Relaxed crystal structures

La3YMn4Si4 (P4mm), relaxed in r2SCAN:
{"group": "P4mm", "cell": {"a": 4.152, "c": 14.966}, "sites": [["La", "1a", 0, 0, 0], ["La", "1a", 0, 0, 0.4902], ["La", "1b", 0.5, 0.5, 0.6641], ["Y", "1b", 0.5, 0.5, 0.1613], ["Mn", "2c", 0.5, 0, 0.3203], ["Mn", "2c", 0.5, 0, 0.8331], ["Si", "1a", 0, 0, 0.2187], ["Si", "1a", 0, 0, 0.7348], ["Si", "1b", 0.5, 0.5, 0.419], ["Si", "1b", 0.5, 0.5, 0.9324]]}

LuSc3Mn4Si4 (Pm), relaxed in r2SCAN:
{"group": "Pm", "cell": {"a": 6.676, "b": 3.928, "c": 7.725, "beta": 91.39}, "sites": [["Lu", "1a", 0, 0, 0], ["Sc", "1a", 0.5002, 0, 0.1419], ["Sc", "1b", 0.0563, 0.5, 0.6365], ["Sc", "1b", 0.5538, 0.5, 0.4989], ["Mn", "1a", 0.3908, 0, 0.7602], ["Mn", "1a", 0.8871, 0, 0.384], ["Mn", "1b", 0.1702, 0.5, 0.2583], ["Mn", "1b", 0.6689, 0.5, 0.8764], ["Si", "1a", 0.2609, 0, 0.4414], ["Si", "1a", 0.7589, 0, 0.6885], ["Si", "1b", 0.3011, 0.5, 0.9443], ["Si", "1b", 0.7919, 0.5, 0.2025]]}
